Relaxed surfaces of GeHg2Se4 (I-4)

Miller indices refer to the conventional cell with roughly a = 5.7 Å, c = 11.3 Å. A slab's termination, or an adsorbate's site, needn't be the most stable one. Unless it was free, the lattice is the bulk crystal's, which may come from another functional.

A (001) slab (6 Ge, 12 Hg and 24 Se atoms), relaxed in r2SCAN+rVV10 with the first 24 atoms held:
42
Lattice="5.7217 0 0 0 11.4434 0 0 0 31.0785" pbc="T T F"
Se 3.953 1.369 11.383
Se 1.769 4.353 11.383
Se 3.953 7.09 11.383
Se 1.769 10.075 11.383
Hg 0 2.861 12.716
Hg 0 8.583 12.716
Se 1.492 1.092 14.049
Se 4.23 4.63 14.049
Se 1.492 6.814 14.049
Se 4.23 10.352 14.049
Ge 0 0 15.539
Hg 2.861 2.861 15.539
Ge 0 5.722 15.539
Hg 2.861 8.583 15.539
Se 4.63 1.492 17.029
Se 1.092 4.23 17.029
Se 4.63 7.214 17.029
Se 1.092 9.951 17.029
Hg 2.861 0 18.362
Hg 2.861 5.722 18.362
Se 1.369 1.769 19.695
Se 4.353 3.953 19.695
Se 1.369 7.491 19.695
Se 4.353 9.674 19.695
Hg 2.859 11.441 8.1
Se 4.256 4.028 8.331
Se 1.449 7.413 8.336
Se 1.279 1.872 8.385
Se 4.435 9.565 8.382
Hg 5.714 5.719 9.729
Ge 2.927 2.97 9.881
Ge 2.789 8.469 9.879
Hg 5.721 11.441 10.019
Hg 0.202 5.459 21.148
Ge 2.864 8.579 21.15
Hg 5.534 0.252 21.156
Ge 2.863 2.859 21.283
Se 3.86 6.975 22.659
Se 1.863 10.184 22.659
Se 3.99 1.478 22.79
Se 1.739 4.243 22.792
Hg 0.002 8.577 22.925

A (100) slab (4 Ge, 8 Hg and 16 Se atoms), relaxed in r2SCAN+rVV10:
28
Lattice="5.7217 0 0 0 11.2923 0 0 0 25.7067" pbc="T T F"
Se 4.775 1.339 6.777
Se 1.59 9.915 7.445
Hg 2.733 1.544 8.115
Ge 0 11.177 8.384
Se 4.099 9.857 9.629
Hg 5.715 5.683 9.685
Se 0.967 1.591 9.919
Se 1.833 7.317 9.889
Se 3.844 4.158 10.069
Hg 2.798 0.25 11.322
Hg 0.043 8.988 11.368
Ge 2.837 5.786 11.482
Se 1.248 4.316 12.504
Se 4.549 1.61 12.82
Se 4.034 7.256 12.887
Se 1.613 9.962 13.203
Ge 0.024 0.14 14.224
Hg 2.818 3.342 14.338
Hg 0.063 5.897 14.384
Se 4.738 9.804 15.638
Se 1.028 1.671 15.817
Se 1.894 7.237 15.788
Hg 2.868 0.036 16.021
Se 4.484 4.21 16.077
Ge 2.861 5.531 17.323
Hg 0.128 7.19 17.592
Se 1.271 4.269 18.262
Se 3.807 6.985 18.93

A (001) slab (6 Ge, 12 Hg and 24 Se atoms), relaxed in r2SCAN+rVV10 with the first 20 atoms held:
42
Lattice="5.7217 0 0 0 11.4434 0 0 0 29.7454" pbc="T T F"
Se 3.953 1.369 11.383
Se 1.769 4.353 11.383
Se 3.953 7.09 11.383
Se 1.769 10.075 11.383
Hg 0 2.861 12.716
Hg 0 8.583 12.716
Se 1.492 1.092 14.049
Se 4.23 4.63 14.049
Se 1.492 6.814 14.049
Se 4.23 10.352 14.049
Ge 0 0 15.539
Hg 2.861 2.861 15.539
Ge 0 5.722 15.539
Hg 2.861 8.583 15.539
Se 4.63 1.492 17.029
Se 1.092 4.23 17.029
Se 4.63 7.214 17.029
Se 1.092 9.951 17.029
Hg 2.861 0 18.362
Hg 2.861 5.722 18.362
Hg 4.548 6.638 6.231
Hg 2.851 0.008 8.096
Se 4.24 4.051 8.328
Se 1.449 7.43 8.323
Se 1.272 1.882 8.379
Se 4.44 9.588 8.379
Hg 0.013 5.718 9.723
Ge 2.924 2.965 9.881
Ge 2.8 8.476 9.88
Hg 0.002 0.003 10.017
Se 1.286 1.824 19.497
Se 4.434 9.619 19.498
Se 4.248 3.991 19.95
Se 1.475 7.45 19.955
Hg 5.72 0.001 20.825
Ge 2.602 2.833 21.194
Ge 3.119 8.612 21.196
Hg 5.715 5.721 21.684
Se 3.65 0.89 22.486
Se 2.07 10.557 22.486
Se 1.376 3.833 22.87
Se 4.346 7.616 22.873

A (101) slab (3 Ge, 6 Hg and 12 Se atoms), relaxed in r2SCAN+rVV10 with the first 9 atoms held:
21
Lattice="5.7217 0 0 -2.8608 6.3296 0 0 0 28.9042" pbc="T T F"
Se -1.769 4.398 11.626
Hg 0 2.45 12.174
Se 4.353 0.322 13.078
Se 1.769 3.161 14.068
Ge 2.861 1.157 14.726
Se -1.492 5.664 15.026
Hg 0 3.676 16.002
Se 3.953 1.812 16.73
Hg 2.861 6.194 17.278
Se 3.826 3.018 7.606
Hg -0.035 4.541 8.004
Se 1.799 5.863 8.977
Ge 2.839 3.767 9.642
Se 1.279 1.971 9.822
Hg 2.745 0.151 11.08
Se 1.482 4.069 18.09
Se 1.776 0.569 19.135
Ge -0.035 4.848 19.835
Se 4.101 3.197 20.182
Hg 5.262 0.966 20.603
Se 1.273 5.28 21.699

A (103) slab (4 Ge, 8 Hg and 16 Se atoms), relaxed in r2SCAN+rVV10 with the first 12 atoms held:
28
Lattice="5.7217 0 0 -2.8608 10.2732 0 0 0 25.8435" pbc="T T F"
Hg 2.861 3.816 10.487
Se 1.092 5.779 10.98
Hg 2.861 7.758 11.273
Se 1.369 9.968 11.415
Ge 0 1.426 12.06
Se 4.63 3.492 12.484
Se -1.369 7.013 13.359
Hg 0 9.309 13.632
Se 1.092 0.999 14.124
Hg 2.861 2.978 14.418
Se 1.369 5.188 14.559
Ge 2.861 6.919 15.204
Se 3.569 1.144 6.918
Se 1.373 6.564 7.116
Hg 1.042 9.005 7.135
Se 4.309 4.409 8.359
Hg -0.361 1.755 8.514
Ge -0.073 6.264 8.933
Se -1.13 8.303 9.394
Se 1.507 1.485 10.217
Se 1.832 9.042 15.649
Se 4.327 2.193 16.573
Hg -0.02 4.62 16.762
Hg -0.257 8.686 17.095
Se -1.781 6.546 17.33
Ge 2.49 2.264 17.97
Se 1.469 0.307 18.478
Se 1.595 4.124 18.865
